Relaxed structures: PtGa2 on BeTe(110)

The contact is strained to fit the semiconductor's face, in one or more orientations, and the learned potential PET-MAD chose the terminations. DFT then relaxed each cell, with the semiconductor's middle held.

A periodic cell with two interfaces (37 Be, 34 Ga, 19 Pt and 42 Te atoms), relaxed in r2SCAN:
132
Lattice="0 5.6602 0 -12.0071 0 0 -2.8493 -0.7158 41.7176" pbc="T T T"
Be -10.006 2.83 0
Be -6.003 2.83 0
Be -2.001 2.83 0
Te -8.005 4.245 0
Te -4.002 4.245 0
Te 0 4.245 0
Be -12.007 0 2.001
Be -8.005 0 2.001
Be -4.002 0 2.001
Te -10.006 1.415 2.001
Te -6.003 1.415 2.001
Te -2.001 1.415 2.001
Be -10.006 2.83 4.002
Be -6.003 2.83 4.002
Be -2.001 2.83 4.002
Te -12.007 4.245 4.002
Te -8.005 4.245 4.002
Te -4.002 4.245 4.002
Be -12.007 0 6.003
Be -8.005 0 6.003
Be -4.002 0 6.003
Te -10.006 1.415 6.003
Te -6.003 1.415 6.003
Te -2.001 1.415 6.003
Be -10.026 2.834 7.995
Be -5.998 2.836 8.004
Be -1.999 2.822 8.014
Te -12.016 4.247 8.005
Te -8.009 4.243 7.992
Te -4.002 4.249 8.022
Be -8.031 0.046 9.942
Be -12.02 -0.054 10.047
Be -3.985 0.014 10.023
Te -10.038 1.424 9.996
Te -6.003 1.419 10.026
Te -1.989 1.399 10.019
Be -10.125 2.912 11.931
Be -6.005 2.915 11.948
Te -8.041 4.276 11.928
Be -1.907 2.823 11.989
Te -3.965 4.211 12.019
Te -12.033 4.328 12.11
Be -8.06 0.3 13.583
Te -9.993 1.561 14.031
Te -1.912 1.509 14.171
Te -6.406 1.88 14.189
Ga -3.61 5.093 14.609
Pt -11.796 0.508 15.755
Pt -8.5 3.037 15.796
Pt -5.498 0.253 16.093
Pt -2.712 3.226 16.07
Ga -10.139 4.618 16.974
Ga -10.17 1.795 17.281
Ga -13.129 4.725 17.302
Ga -7.166 4.467 17.359
Ga -7.133 1.667 17.489
Ga -13.126 1.833 17.468
Ga -4.104 1.729 17.566
Ga -4.102 4.567 17.629
Pt -8.798 0.276 18.776
Pt -11.538 3.327 18.764
Pt -2.52 0.391 19.027
Pt -5.686 3.078 18.998
Ga -7.256 1.69 20.447
Ga -10.144 1.802 20.371
Ga -13.002 1.856 20.415
Ga -7.211 4.581 20.366
Ga -4.132 4.578 20.414
Ga -4.126 1.748 20.528
Ga -13.032 4.628 20.471
Ga -10.164 4.625 20.478
Pt -5.696 0.284 21.932
Pt -2.572 3.192 21.93
Pt -11.578 0.46 22.026
Pt -8.686 3.176 21.96
Ga -4.1 4.591 23.445
Ga -4.107 1.72 23.472
Ga -7.11 1.772 23.483
Ga -13.121 4.628 23.502
Ga -10.155 4.615 23.531
Ga -7.157 4.559 23.514
Ga -13.191 1.778 23.566
Ga -10.121 1.828 23.605
Pt -5.54 3.154 25.009
Pt -2.665 0.32 25.108
Pt -8.589 0.402 25.052
Pt -11.721 3.199 25.067
Ga -10.025 4.496 26.419
Ga -7.1 4.566 26.411
Ga -10.107 1.807 26.541
Ga -12.981 1.635 26.626
Ga -4.265 1.644 26.636
Ga -7.082 1.777 26.624
Ga -4.141 4.538 26.595
Ga -13.157 4.571 26.625
Pt -11.399 0.173 27.977
Pt -5.74 0.156 28.042
Pt -8.563 3.249 28.037
Te -2.624 2.994 28.41
Ga -9.745 1.456 29.352
Te -6.455 3.778 29.613
Te -11.01 3.828 29.721
Te -12.853 0.772 31.634
Te -4.828 0.803 31.6
Be -6.779 5.007 31.705
Te -8.864 0.675 31.772
Be -10.896 4.994 31.859
Be -2.849 -0.354 32.167
Be -12.853 2.085 33.689
Be -4.869 2.099 33.678
Be -8.847 2.174 33.731
Te -10.87 3.511 33.746
Te -2.853 3.507 33.72
Te -6.844 3.553 33.689
Te -12.855 0.699 35.714
Te -8.853 0.699 35.714
Te -4.85 0.699 35.714
Be -10.854 4.944 35.714
Be -6.852 4.944 35.714
Be -2.849 4.944 35.714
Be -12.855 2.114 37.715
Be -8.853 2.114 37.715
Be -4.85 2.114 37.715
Te -10.854 3.529 37.715
Te -6.852 3.529 37.715
Te -2.849 3.529 37.715
Te -12.855 0.699 39.716
Te -8.853 0.699 39.716
Te -4.85 0.699 39.716
Be -10.854 4.944 39.716
Be -6.852 4.944 39.716
Be -2.849 4.944 39.716

A periodic cell with two interfaces (26 Be, 24 Ga, 12 Pt and 26 Te atoms), relaxed in r2SCAN:
88
Lattice="4.0024 5.6602 0 -4.0024 5.6602 0 1.986 -2.7788 39.6804" pbc="T T T"
Be -2.001 2.83 0
Be 2.001 2.83 0
Te 0 4.245 0
Te 0 9.905 0
Be 0 5.66 2.001
Be 4.002 5.66 2.001
Te -2.001 7.075 2.001
Te 2.001 7.075 2.001
Be 2.001 2.83 4.002
Te 0 4.245 4.002
Be 2.001 8.49 4.002
Te 0 9.905 4.002
Be 0 5.66 6.003
Be 4.002 5.66 6.003
Te -2.001 7.075 6.003
Te 2.001 7.075 6.003
Be 1.999 2.825 8.019
Te -0.002 4.24 7.976
Be 1.999 8.485 8.019
Te -0.002 9.901 7.976
Be -0.004 0.048 9.902
Be -0.004 5.709 9.903
Te 1.997 1.423 10.03
Te 1.997 7.083 10.031
Te -0.005 4.204 11.832
Te 3.997 4.204 11.832
Be 1.996 2.711 12.245
Be 1.996 8.372 12.245
Ga -0.007 0.523 13.734
Ga -0.007 6.183 13.734
Pt 1.994 1.873 14.385
Pt 1.994 7.533 14.385
Ga -0.008 3.349 14.653
Ga -0.007 9.01 14.653
Pt -0.008 5.396 16.202
Pt 3.994 5.396 16.202
Ga -2.009 3.825 16.464
Ga 1.993 3.825 16.464
Ga 1.993 1.149 16.827
Ga 1.993 6.81 16.827
Ga -0.009 1.182 18.686
Ga -0.01 4.236 18.656
Ga 3.993 4.236 18.656
Ga -0.009 6.843 18.686
Pt 1.991 2.72 18.784
Pt 1.992 8.38 18.784
Pt -0.009 5.556 20.878
Pt 3.993 5.556 20.878
Ga 1.992 1.411 21.008
Ga -2.01 4.018 20.97
Ga 1.992 4.018 20.97
Ga 1.992 7.071 21.008
Ga -0.009 4.002 22.846
Ga 3.993 4.002 22.846
Ga -0.01 1.015 23.196
Ga -0.01 6.675 23.196
Pt 1.992 2.588 23.458
Pt 1.992 8.248 23.458
Ga 1.991 0.559 25.021
Ga 1.991 6.22 25.021
Pt -0.011 4.747 25.287
Pt 3.992 4.747 25.287
Ga -2.012 3.391 25.926
Ga 1.991 3.391 25.926
Be -0.011 5.588 27.428
Be 3.991 5.588 27.428
Te 1.99 1.421 27.842
Te 1.99 7.081 27.842
Te -0.012 4.302 29.645
Te 3.989 4.302 29.645
Be -2.014 2.927 29.773
Be 1.989 2.926 29.774
Be -0.014 0.044 31.659
Te 1.988 1.46 31.703
Be -0.013 5.704 31.659
Te 1.988 7.12 31.703
Be -2.016 2.881 33.677
Be 1.986 2.881 33.677
Te -0.015 4.296 33.677
Te 3.987 4.296 33.677
Be -0.015 0.051 35.678
Te 1.986 1.466 35.678
Be -0.015 5.712 35.678
Te 1.986 7.127 35.678
Be -2.016 2.881 37.679
Be 1.986 2.881 37.679
Te -0.015 4.296 37.679
Te 3.987 4.296 37.679

A periodic cell with two interfaces (39 Be, 36 Ga, 18 Pt and 39 Te atoms), relaxed in r2SCAN:
132
Lattice="4.0024 5.6602 0 -8.0047 5.6602 0 2.0486 -2.7833 39.6564" pbc="T T T"
Be -2.001 2.83 0
Be 2.001 2.83 0
Te -4.002 4.245 0
Te 0 4.245 0
Be -2.001 8.49 0
Te -4.002 9.905 0
Be 0 0 2.001
Te -2.001 1.415 2.001
Be -4.002 5.66 2.001
Be 0 5.66 2.001
Te -6.003 7.075 2.001
Te -2.001 7.075 2.001
Be -2.001 2.83 4.002
Be 2.001 2.83 4.002
Te -4.002 4.245 4.002
Te 0 4.245 4.002
Be -2.001 8.49 4.002
Te -4.002 9.905 4.002
Be 0 0 6.003
Te -2.001 1.415 6.003
Be -4.002 5.66 6.003
Be 0 5.66 6.003
Te -6.003 7.075 6.003
Te -2.001 7.075 6.003
Be -1.984 2.833 8.015
Be 2.008 2.815 8.026
Te -3.992 4.238 7.999
Te 0.014 4.248 7.979
Be -2.002 8.492 8.02
Te -4.001 9.896 7.988
Be 0.002 0.015 9.948
Be -3.996 5.704 9.937
Be 0.012 5.737 9.902
Te -1.97 1.427 10.027
Te -5.995 7.043 10.037
Te -1.991 7.094 10.05
Te 0.08 4.261 11.783
Te -3.858 4.205 11.932
Te 3.98 4.199 11.879
Be -1.846 2.819 12.078
Be -2.018 8.49 12.115
Be 1.987 2.649 12.178
Pt -5.091 3.253 14.24
Pt 0.165 5.368 14.239
Ga -4.375 5.8 14.229
Ga -1.987 6.653 14.198
Pt 1.726 1.692 14.29
Ga -2.808 1.955 14.268
Ga -0.475 2.857 14.438
Ga 2.305 4.073 14.387
Ga -6.99 4.968 14.391
Ga -3.832 3.797 16.448
Ga -1.067 4.837 16.372
Ga 1.414 5.782 16.45
Ga 0.434 1.185 16.543
Pt 3.637 4.468 16.45
Pt -3.167 6.211 16.522
Ga -2.342 8.6 16.46
Ga 2.859 2.088 16.626
Pt -1.738 2.443 16.707
Ga 0.892 -0.753 18.645
Ga 2.372 4.022 18.64
Pt 0.131 5.2 18.583
Pt -5.089 3.425 18.695
Ga -1.879 6.701 18.707
Ga -3.074 1.939 18.804
Ga -4.353 5.816 18.76
Pt 1.622 1.641 18.862
Ga -0.579 2.829 18.901
Ga 1.436 5.663 20.749
Pt 3.642 4.489 20.802
Ga -3.87 3.882 20.947
Ga -1.063 4.772 20.876
Ga -2.34 8.655 20.921
Ga 0.381 1.212 21.04
Ga 2.905 2.094 20.999
Pt -3.076 6.266 20.969
Pt -1.864 2.374 21.089
Ga 0.892 -0.712 23.032
Pt 0.301 5.311 22.953
Pt -5.134 3.414 23.147
Ga 2.469 4.046 23.128
Pt 1.672 1.671 23.211
Ga -0.551 2.986 23.206
Ga -4.31 5.802 23.211
Ga -1.799 6.659 23.204
Ga -3.038 2.042 23.31
Ga 1.573 5.73 25.224
Ga 0.345 1.282 25.276
Ga 3.062 2.174 25.267
Pt -1.788 2.584 25.426
Pt 3.77 4.561 25.374
Ga -0.759 4.829 25.393
Pt -3.044 6.12 25.424
Ga -2.332 8.67 25.44
Ga -3.945 3.863 25.462
Be 0.035 -0.138 27.484
Be -3.973 5.704 27.547
Be 0.207 5.695 27.582
Te -1.807 7.077 27.729
Te 2.027 1.414 27.781
Te -1.87 1.476 27.88
Te -3.944 4.308 29.61
Te 0.08 4.302 29.631
Te 4.061 4.257 29.623
Be 2.052 2.89 29.711
Be -1.946 8.578 29.723
Be -1.941 2.953 29.758
Be 0.055 0.031 31.631
Be -3.955 5.708 31.637
Be 0.066 5.709 31.642
Te -1.939 1.464 31.68
Te 2.05 1.451 31.67
Te -1.942 7.112 31.66
Be -1.954 2.877 33.653
Be 2.049 2.877 33.653
Te -3.955 4.292 33.653
Te 0.047 4.292 33.653
Te 4.05 4.292 33.653
Be -1.954 8.537 33.653
Be 0.047 0.047 35.654
Te -1.954 1.462 35.654
Te 2.049 1.462 35.654
Be -3.955 5.707 35.654
Be 0.047 5.707 35.654
Te -1.954 7.122 35.654
Be -1.954 2.877 37.655
Be 2.049 2.877 37.655
Te -3.955 4.292 37.655
Te 0.047 4.292 37.655
Te 4.05 4.292 37.655
Be -1.954 8.537 37.655
